Relaxed structures from a DFT study of the Σ9 (114)[1-10] symmetric tilt grain boundary in fcc Au

They can include metastable forms and reference structures, such as a clean host or a free molecule. Learned potentials proposed many of the starting structures, and made any amorphous part.

One form of the boundary (Au54), relaxed in r2SCAN:
{"group": "Pmn2_1", "cell": {"a": 2.916, "b": 12.373, "c": 26.707}, "sites": [["Au", "2a", 0, 0.0157, 0.7227], ["Au", "2a", 0, 0.02, 0.4154], ["Au", "2a", 0, 0.0395, 0.3103], ["Au", "2a", 0, 0.0465, 0.0035], ["Au", "2a", 0, 0.13, 0.5466], ["Au", "2a", 0, 0.1393, 0.8588], ["Au", "2a", 0, 0.1673, 0.1849], ["Au", "2a", 0, 0.2357, 0.3669], ["Au", "2a", 0, 0.2386, 0.687], ["Au", "2a", 0, 0.2685, 0.0348], ["Au", "2a", 0, 0.3584, 0.5102], ["Au", "2a", 0, 0.368, 0.8769], ["Au", "2a", 0, 0.3965, 0.2237], ["Au", "2a", 0, 0.3991, 0.7669], ["Au", "2a", 0, 0.4513, 0.3269], ["Au", "2a", 0, 0.4568, 0.6617], ["Au", "2a", 0, 0.4829, 0.0686], ["Au", "2a", 0, 0.574, 0.4737], ["Au", "2a", 0, 0.5874, 0.9178], ["Au", "2a", 0, 0.6727, 0.629], ["Au", "2a", 0, 0.7021, 0.0998], ["Au", "2a", 0, 0.7705, 0.7748], ["Au", "2a", 0, 0.7894, 0.444], ["Au", "2a", 0, 0.8029, 0.2743], ["Au", "2a", 0, 0.807, 0.9583], ["Au", "2a", 0, 0.8909, 0.5929], ["Au", "2a", 0, 0.9323, 0.1342]]}

One form of the boundary (Au50), relaxed in r2SCAN:
{"group": "Pnnm", "cell": {"a": 12.373, "b": 24.606, "c": 2.916}, "sites": [["Au", "2c", 0, 0.5, 0], ["Au", "4g", 0.0222, 0.8216, 0], ["Au", "4g", 0.0513, 0.5989, 0.5], ["Au", "4g", 0.0628, 0.0873, 0.5], ["Au", "4g", 0.0827, 0.698, 0], ["Au", "4g", 0.108, 0.2502, 0.5], ["Au", "4g", 0.1097, 0.9898, 0], ["Au", "4g", 0.1253, 0.3518, 0], ["Au", "4g", 0.1623, 0.8925, 0.5], ["Au", "4g", 0.1722, 0.4508, 0.5], ["Au", "4g", 0.2025, 0.7763, 0.5], ["Au", "4g", 0.2231, 0.5518, 0], ["Au", "4g", 0.2234, 0.1574, 0]]}

One form of the boundary (Au58), relaxed in r2SCAN:
{"group": "Pmn2_1", "cell": {"a": 2.916, "b": 12.373, "c": 28.719}, "sites": [["Au", "2a", 0, 0.0094, 0.1703], ["Au", "2a", 0, 0.0628, 0.5819], ["Au", "2a", 0, 0.0642, 0.267], ["Au", "2a", 0, 0.0942, 0.0257], ["Au", "2a", 0, 0.1562, 0.7181], ["Au", "2a", 0, 0.1825, 0.405], ["Au", "2a", 0, 0.1944, 0.8897], ["Au", "2a", 0, 0.2808, 0.5466], ["Au", "2a", 0, 0.3158, 0.055], ["Au", "2a", 0, 0.398, 0.375], ["Au", "2a", 0, 0.4033, 0.6712], ["Au", "2a", 0, 0.4139, 0.2177], ["Au", "2a", 0, 0.4335, 0.9277], ["Au", "2a", 0, 0.5094, 0.5087], ["Au", "2a", 0, 0.5265, 0.7961], ["Au", "2a", 0, 0.5475, 0.0897], ["Au", "2a", 0, 0.6273, 0.6363], ["Au", "2a", 0, 0.6343, 0.3478], ["Au", "2a", 0, 0.6544, 0.2513], ["Au", "2a", 0, 0.6593, 0.9599], ["Au", "2a", 0, 0.7418, 0.4724], ["Au", "2a", 0, 0.7563, 0.8133], ["Au", "2a", 0, 0.7787, 0.1341], ["Au", "2a", 0, 0.788, 0.7103], ["Au", "2a", 0, 0.8455, 0.6118], ["Au", "2a", 0, 0.85, 0.3043], ["Au", "2a", 0, 0.8765, 0.9938], ["Au", "2a", 0, 0.9671, 0.4401], ["Au", "2a", 0, 0.9756, 0.8524]]}

One form of the boundary (Au54), relaxed in r2SCAN:
{"group": "Pmn2_1", "cell": {"a": 2.916, "b": 12.373, "c": 26.703}, "sites": [["Au", "2a", 0, 0.0752, 0.0018], ["Au", "2a", 0, 0.1019, 0.5426], ["Au", "2a", 0, 0.1978, 0.1778], ["Au", "2a", 0, 0.1999, 0.6899], ["Au", "2a", 0, 0.2048, 0.8614], ["Au", "2a", 0, 0.2265, 0.3612], ["Au", "2a", 0, 0.3065, 0.0376], ["Au", "2a", 0, 0.3201, 0.5092], ["Au", "2a", 0, 0.3544, 0.7718], ["Au", "2a", 0, 0.4182, 0.6666], ["Au", "2a", 0, 0.4232, 0.2222], ["Au", "2a", 0, 0.5238, 0.0706], ["Au", "2a", 0, 0.537, 0.477], ["Au", "2a", 0, 0.5644, 0.8139], ["Au", "2a", 0, 0.5913, 0.3709], ["Au", "2a", 0, 0.6115, 0.9168], ["Au", "2a", 0, 0.6333, 0.6291], ["Au", "2a", 0, 0.738, 0.102], ["Au", "2a", 0, 0.7542, 0.4496], ["Au", "2a", 0, 0.7677, 0.7683], ["Au", "2a", 0, 0.8403, 0.9509], ["Au", "2a", 0, 0.8584, 0.2767], ["Au", "2a", 0, 0.86, 0.5891], ["Au", "2a", 0, 0.9635, 0.1311], ["Au", "2a", 0, 0.9642, 0.8264], ["Au", "2a", 0, 0.9759, 0.4131], ["Au", "2a", 0, 0.9773, 0.7211]]}

The boundary's supercell (Au150), relaxed in r2SCAN:
150
Lattice="8.7493 0 0 0 12.3734 0 0 0 24.6024" pbc="T T T"
Au 0.728 1.579 0.669
Au 3.644 1.58 0.669
Au 6.56 1.579 0.67
Au 2.185 6.555 0.876
Au 5.101 6.555 0.875
Au 8.018 6.554 0.875
Au 2.186 9.585 1.403
Au 5.102 9.585 1.403
Au 8.019 9.585 1.403
Au 0.727 4.159 1.881
Au 3.644 4.159 1.881
Au 6.56 4.159 1.881
Au 0.727 11.816 2.517
Au 3.644 11.816 2.517
Au 6.56 11.816 2.517
Au 2.186 1.783 3.171
Au 5.102 1.783 3.171
Au 8.019 1.783 3.171
Au 0.727 7.967 3.159
Au 3.644 7.967 3.159
Au 6.56 7.967 3.158
Au 2.185 5.627 3.815
Au 5.102 5.627 3.815
Au 8.018 5.627 3.815
Au 2.186 10.343 4.448
Au 5.102 10.343 4.448
Au 8.019 10.342 4.447
Au 0.728 3.397 4.93
Au 3.644 3.397 4.93
Au 6.561 3.397 4.93
Au 0.727 0.366 5.454
Au 3.643 0.367 5.455
Au 6.56 0.366 5.455
Au 2.187 7.765 5.661
Au 5.103 7.764 5.661
Au 8.02 7.764 5.661
Au 2.187 5.127 6.667
Au 5.103 5.127 6.668
Au 8.02 5.127 6.668
Au 0.728 9.941 6.887
Au 3.645 9.941 6.887
Au 6.561 9.941 6.887
Au 2.186 2.341 7.179
Au 5.102 2.341 7.179
Au 8.019 2.341 7.178
Au 0.73 7.162 8.096
Au 3.646 7.162 8.096
Au 6.562 7.162 8.096
Au 2.187 12.059 8.052
Au 5.103 12.059 8.053
Au 8.02 12.059 8.052
Au 0.73 4.447 9.052
Au 3.647 4.448 9.052
Au 6.563 4.447 9.052
Au 2.188 9.28 9.315
Au 5.104 9.28 9.315
Au 8.021 9.28 9.315
Au 0.729 1.736 9.58
Au 3.645 1.737 9.581
Au 6.562 1.736 9.58
Au 0.73 11.397 10.536
Au 3.646 11.397 10.536
Au 6.563 11.397 10.536
Au 2.189 6.499 10.579
Au 5.106 6.498 10.58
Au 8.022 6.498 10.579
Au 2.189 3.844 11.454
Au 5.105 3.843 11.454
Au 8.022 3.843 11.454
Au 0.731 8.618 11.743
Au 3.647 8.618 11.743
Au 6.564 8.618 11.744
Au 2.188 1.058 11.966
Au 5.105 1.058 11.966
Au 8.021 1.058 11.965
Au 2.189 10.794 12.971
Au 5.105 10.794 12.971
Au 8.022 10.794 12.971
Au 0.731 5.819 13.176
Au 3.648 5.819 13.176
Au 6.565 5.819 13.177
Au 0.731 2.788 13.704
Au 3.647 2.788 13.704
Au 6.564 2.788 13.704
Au 2.189 8.214 14.182
Au 5.105 8.215 14.182
Au 8.022 8.215 14.182
Au 2.189 0.558 14.818
Au 5.106 0.557 14.818
Au 8.022 0.557 14.818
Au 2.189 4.407 15.46
Au 5.105 4.406 15.46
Au 8.022 4.406 15.46
Au 0.731 10.59 15.472
Au 3.647 10.591 15.472
Au 6.564 10.59 15.472
Au 0.731 6.746 16.116
Au 3.648 6.746 16.116
Au 6.564 6.747 16.116
Au 0.731 2.031 16.748
Au 3.647 2.031 16.749
Au 6.564 2.03 16.749
Au 2.189 8.976 17.231
Au 5.105 8.976 17.231
Au 8.022 8.976 17.231
Au 2.19 12.008 17.756
Au 5.106 12.007 17.756
Au 8.023 12.007 17.755
Au 0.73 4.609 17.962
Au 3.646 4.609 17.962
Au 6.562 4.609 17.962
Au 0.73 7.246 18.969
Au 3.646 7.246 18.969
Au 6.562 7.246 18.969
Au 2.188 2.432 19.188
Au 5.104 2.432 19.188
Au 8.021 2.432 19.188
Au 0.731 10.033 19.48
Au 3.647 10.033 19.48
Au 6.564 10.032 19.48
Au 0.729 0.314 20.354
Au 3.646 0.314 20.354
Au 6.562 0.314 20.353
Au 2.187 5.212 20.397
Au 5.103 5.212 20.398
Au 8.02 5.212 20.397
Au 2.186 7.926 21.353
Au 5.103 7.926 21.353
Au 8.019 7.926 21.353
Au 0.728 3.094 21.616
Au 3.645 3.094 21.617
Au 6.561 3.094 21.616
Au 2.188 10.637 21.881
Au 5.104 10.637 21.882
Au 8.021 10.637 21.882
Au 2.186 0.977 22.837
Au 5.103 0.977 22.837
Au 8.019 0.977 22.837
Au 0.728 5.875 22.88
Au 3.644 5.875 22.881
Au 6.56 5.875 22.88
Au 0.727 8.53 23.755
Au 3.644 8.53 23.755
Au 6.56 8.53 23.755
Au 2.186 3.756 24.045
Au 5.102 3.756 24.045
Au 8.018 3.756 24.045
Au 0.728 11.315 24.267
Au 3.645 11.315 24.267
Au 6.561 11.315 24.267

The boundary's supercell (Au148), relaxed in r2SCAN:
148
Lattice="8.7493 0 0 0 12.3734 0 0 0 24.6024" pbc="T T T"
Au 5.106 6.509 0.735
Au 8.018 6.509 0.735
Au 0.731 1.549 0.776
Au 3.644 1.549 0.776
Au 6.562 1.555 0.783
Au 2.187 6.524 0.763
Au 2.187 9.378 1.262
Au 5.097 9.378 1.264
Au 8.027 9.378 1.264
Au 0.727 4.181 1.943
Au 3.648 4.181 1.943
Au 6.562 4.194 1.961
Au 0.733 11.616 2.459
Au 3.642 11.616 2.459
Au 6.562 11.617 2.466
Au 2.187 1.596 3.278
Au 5.099 1.593 3.282
Au 8.025 1.593 3.282
Au 6.562 8.424 3.408
Au 0.785 8.438 3.483
Au 3.589 8.438 3.483
Au 2.187 6 3.629
Au 5.083 5.988 3.618
Au 8.041 5.988 3.618
Au 6.562 3.542 4.742
Au 0.743 3.565 4.74
Au 3.631 3.565 4.74
Au 2.187 10.646 4.699
Au 5.095 10.671 4.697
Au 8.029 10.671 4.697
Au 0.737 0.6 5.636
Au 3.638 0.6 5.636
Au 6.562 0.592 5.631
Au 5.058 7.955 5.733
Au 8.066 7.954 5.733
Au 5.094 5.294 6.439
Au 8.03 5.294 6.439
Au 2.187 5.424 6.383
Au 0.759 10.012 7.036
Au 3.615 10.012 7.036
Au 2.187 2.609 7.145
Au 6.562 10.066 7.066
Au 5.101 2.574 7.155
Au 8.023 2.574 7.155
Au 0.769 7.269 8.001
Au 3.606 7.269 8.001
Au 6.562 7.249 8.061
Au 2.187 12.212 8.118
Au 5.099 12.226 8.131
Au 8.025 12.226 8.131
Au 0.741 4.574 8.847
Au 3.634 4.574 8.847
Au 6.562 4.552 8.858
Au 2.187 9.319 9.413
Au 5.096 9.308 9.409
Au 8.028 9.308 9.409
Au 0.736 1.865 9.578
Au 3.638 1.865 9.578
Au 6.562 1.86 9.588
Au 2.187 6.575 10.477
Au 5.107 6.562 10.501
Au 8.017 6.562 10.501
Au 0.726 11.445 10.597
Au 3.649 11.445 10.597
Au 6.562 11.437 10.594
Au 2.187 3.902 11.276
Au 5.099 3.893 11.27
Au 8.026 3.893 11.27
Au 0.73 8.643 11.827
Au 3.644 8.643 11.827
Au 6.562 8.642 11.822
Au 2.187 1.101 11.96
Au 5.1 1.102 11.958
Au 8.024 1.102 11.958
Au 0.731 5.865 13.036
Au 3.644 5.865 13.036
Au 6.562 5.85 13.064
Au 2.187 10.818 13.084
Au 5.105 10.824 13.077
Au 8.019 10.824 13.077
Au 0.722 2.995 13.565
Au 3.652 2.995 13.565
Au 6.562 2.996 13.564
Au 5.101 8.192 14.244
Au 8.023 8.192 14.244
Au 2.187 8.18 14.263
Au 2.187 0.757 14.767
Au 5.107 0.758 14.761
Au 8.017 0.758 14.761
Au 0.724 10.781 15.583
Au 3.651 10.781 15.583
Au 6.562 10.778 15.579
Au 2.187 3.949 15.71
Au 5.16 3.935 15.784
Au 7.964 3.935 15.784
Au 0.709 6.385 15.919
Au 3.666 6.385 15.919
Au 6.562 6.374 15.931
Au 0.72 1.703 16.998
Au 3.654 1.703 16.998
Au 6.562 1.727 17.001
Au 2.187 8.832 17.043
Au 5.118 8.808 17.041
Au 8.006 8.808 17.041
Au 2.187 11.781 17.933
Au 5.111 11.773 17.938
Au 8.013 11.773 17.938
Au 0.683 4.419 18.034
Au 3.691 4.419 18.034
Au 6.562 6.95 18.684
Au 0.719 7.079 18.74
Au 3.656 7.079 18.74
Au 5.134 2.362 19.337
Au 7.99 2.362 19.337
Au 2.187 2.307 19.367
Au 6.562 9.765 19.446
Au 0.727 9.799 19.456
Au 3.648 9.799 19.456
Au 5.144 5.104 20.302
Au 7.98 5.104 20.302
Au 0.724 0.147 20.432
Au 3.651 0.147 20.432
Au 6.562 0.161 20.419
Au 2.187 5.125 20.362
Au 5.116 7.8 21.149
Au 8.009 7.8 21.149
Au 2.187 7.821 21.159
Au 0.721 3.065 21.71
Au 3.654 3.065 21.71
Au 6.562 3.054 21.715
Au 2.187 10.513 21.889
Au 5.111 10.509 21.879
Au 8.013 10.509 21.879
Au 0.732 5.811 22.803
Au 3.643 5.811 22.803
Au 6.562 5.798 22.778
Au 2.187 0.937 22.896
Au 5.1 0.929 22.899
Au 8.024 0.929 22.899
Au 0.724 8.481 23.571
Au 3.651 8.481 23.571
Au 6.562 8.472 23.577
Au 2.187 3.731 24.124
Au 5.105 3.731 24.128
Au 8.019 3.731 24.128
Au 0.726 11.272 24.259
Au 3.649 11.272 24.259
Au 6.562 11.273 24.262

The cleaved cell (Au50), relaxed in r2SCAN:
50
Lattice="2.9164 0 0 0 12.3734 0 0 0 37.6024" pbc="T T F"
Au 2.188 10.927 6.678
Au 2.188 8.184 7.385
Au 0.73 0.723 7.714
Au 2.188 5.521 8.161
Au 2.188 2.805 8.874
Au 0.73 10.159 8.966
Au 0.73 7.404 9.811
Au 2.188 12.289 10.187
Au 0.73 4.681 10.548
Au 2.188 9.407 11.307
Au 0.73 2.005 11.404
Au 2.188 6.713 12.265
Au 0.73 11.499 12.585
Au 2.188 4.048 12.964
Au 0.73 8.779 13.739
Au 2.188 1.234 13.776
Au 0.73 6.059 14.801
Au 2.188 10.967 15.054
Au 0.73 3.234 15.251
Au 2.188 8.324 16.169
Au 2.188 1.013 16.565
Au 2.188 3.937 17.497
Au 0.73 11.052 17.546
Au 0.73 6.433 17.716
Au 0.73 1.663 18.884
Au 2.188 8.981 18.909
Au 0.73 4.414 19.83
Au 2.188 11.803 19.982
Au 0.73 7.108 20.516
Au 2.188 2.277 21.236
Au 0.73 9.79 21.414
Au 2.188 5.074 22.166
Au 0.73 0.146 22.464
Au 2.188 7.779 22.981
Au 0.73 2.96 23.6
Au 2.188 10.479 23.874
Au 0.73 5.703 24.555
Au 2.188 0.865 24.938
Au 0.73 8.448 25.409
Au 2.188 3.572 26.006
Au 0.73 11.205 26.276
Au 2.188 6.442 26.936
Au 0.73 1.483 27.477
Au 2.188 9.27 27.833
Au 0.73 4.304 28.3
Au 0.73 11.292 29.115
Au 0.73 7.452 29.346
Au 2.188 1.038 30.033
Au 2.188 5.467 30.559
Au 0.73 3.157 30.924

The cleaved cell (Au50), relaxed in r2SCAN:
50
Lattice="2.9164 0 0 0 12.3734 0 0 0 37.6024" pbc="T T F"
Au 0.73 2.961 7.115
Au 0.73 0.296 7.847
Au 2.188 7.763 7.791
Au 2.188 5.028 8.311
Au 0.73 9.993 8.567
Au 2.188 2.246 9.466
Au 0.73 6.812 10.044
Au 2.188 11.819 10.219
Au 0.73 4.148 11.003
Au 2.188 9.052 11.085
Au 0.73 1.451 11.848
Au 2.188 6.137 12.454
Au 0.73 11.11 12.592
Au 2.188 3.414 13.485
Au 0.73 8.339 13.485
Au 2.188 0.733 14.283
Au 0.73 5.424 14.901
Au 2.188 10.427 14.931
Au 2.188 7.691 15.863
Au 0.73 2.546 15.963
Au 2.188 0.046 17.095
Au 2.188 4.638 17.293
Au 0.73 9.924 17.261
Au 0.73 7.001 18.192
Au 0.73 1.906 18.706
Au 2.188 9.213 19.513
Au 0.73 4.577 19.751
Au 2.188 12.073 20.045
Au 0.73 7.227 20.997
Au 2.188 2.403 21.145
Au 0.73 10.149 21.756
Au 2.188 5.099 22.193
Au 0.73 0.441 22.662
Au 2.188 8.093 23.308
Au 0.73 3.082 23.647
Au 2.188 10.85 24.186
Au 0.73 5.928 24.536
Au 2.188 1.11 25.228
Au 0.73 8.846 25.66
Au 2.188 3.882 26.002
Au 0.73 11.521 26.768
Au 2.188 6.757 26.916
Au 0.73 1.813 27.643
Au 2.188 9.402 28.071
Au 0.73 4.764 28.282
Au 2.188 3.044 29.95
Au 0.73 0.724 30.34
Au 2.188 6.074 30.277
Au 0.73 8.417 30.378
Au 2.188 10.802 30.488

The cleaved cell (Au50), relaxed in r2SCAN under constraints:
50
Lattice="2.9164 0 0 0 12.3734 0 0 0 37.6024" pbc="T T F"
Au 0.729 8.165 6.84
Au 2.187 5.71 7.18
Au 2.187 10.49 7.718
Au 0.729 3.444 8.134
Au 0.729 0.334 8.765
Au 2.187 7.797 9.212
Au 2.187 5.072 10.031
Au 0.729 10.021 10.247
Au 2.187 2.274 10.353
Au 0.729 7.113 11.515
Au 2.187 12.088 11.452
Au 0.729 4.407 12.394
Au 2.187 9.28 12.651
Au 0.729 1.736 12.903
Au 2.187 6.516 13.925
Au 0.729 11.409 13.861
Au 2.187 3.866 14.798
Au 0.729 8.641 15.082
Au 2.187 1.08 15.295
Au 2.187 10.825 16.295
Au 0.729 5.851 16.522
Au 0.729 2.812 17.041
Au 2.187 8.249 17.521
Au 2.187 0.581 18.156
Au 2.187 4.422 18.807
Au 0.729 10.609 18.796
Au 0.729 6.767 19.446
Au 0.729 2.063 20.082
Au 2.187 8.999 20.562
Au 2.187 12.037 21.08
Au 0.729 4.638 21.307
Au 0.729 7.267 22.307
Au 2.187 2.454 22.52
Au 0.729 10.053 22.804
Au 0.729 0.33 23.678
Au 2.187 5.222 23.741
Au 2.187 7.922 24.7
Au 0.729 3.093 24.952
Au 2.187 10.594 25.208
Au 2.187 0.926 26.087
Au 0.729 5.901 26.15
Au 0.729 8.46 27.25
Au 2.187 3.834 27.355
Au 0.729 11.258 27.572
Au 0.729 1.61 28.39
Au 2.187 6.521 28.838
Au 2.187 9.63 29.468
Au 0.729 4.304 29.885
Au 0.729 11.897 30.423
Au 2.187 1.978 30.762

The cleaved cell (Au50), relaxed in r2SCAN under constraints:
50
Lattice="2.9164 0 0 0 12.3734 0 0 0 37.6024" pbc="T T F"
Au 0.729 3.458 7.054
Au 0.729 0.812 7.889
Au 2.187 8.187 7.899
Au 0.729 10.482 8.171
Au 2.187 5.476 8.338
Au 2.187 2.758 9.408
Au 0.729 7.179 10.135
Au 2.187 11.949 10.117
Au 0.729 4.53 11.106
Au 2.187 9.28 11.352
Au 0.729 1.736 11.604
Au 2.187 6.516 12.626
Au 0.729 11.409 12.562
Au 2.187 3.866 13.499
Au 0.729 8.641 13.783
Au 2.187 1.08 13.997
Au 2.187 10.825 14.996
Au 0.729 5.851 15.223
Au 0.729 2.812 15.742
Au 2.187 8.249 16.222
Au 2.187 0.581 16.857
Au 2.187 4.422 17.508
Au 0.729 10.609 17.497
Au 0.729 6.767 18.147
Au 0.729 2.063 18.783
Au 2.187 8.999 19.263
Au 2.187 12.037 19.781
Au 0.729 4.638 20.008
Au 0.729 7.267 21.008
Au 2.187 2.454 21.221
Au 0.729 10.053 21.506
Au 0.729 0.33 22.379
Au 2.187 5.222 22.442
Au 2.187 7.922 23.401
Au 0.729 3.093 23.653
Au 2.187 10.723 23.942
Au 0.729 5.871 24.857
Au 2.187 1.004 24.99
Au 0.729 8.849 25.659
Au 2.187 3.7 26.042
Au 0.729 11.516 26.555
Au 2.187 6.881 27.133
Au 0.729 1.702 27.589
Au 2.187 9.581 28.062
Au 0.729 4.728 28.24
Au 2.187 3.022 29.895
Au 2.187 6.115 30.182
Au 0.729 0.729 30.339
Au 0.729 8.453 30.334
Au 2.187 10.82 30.549
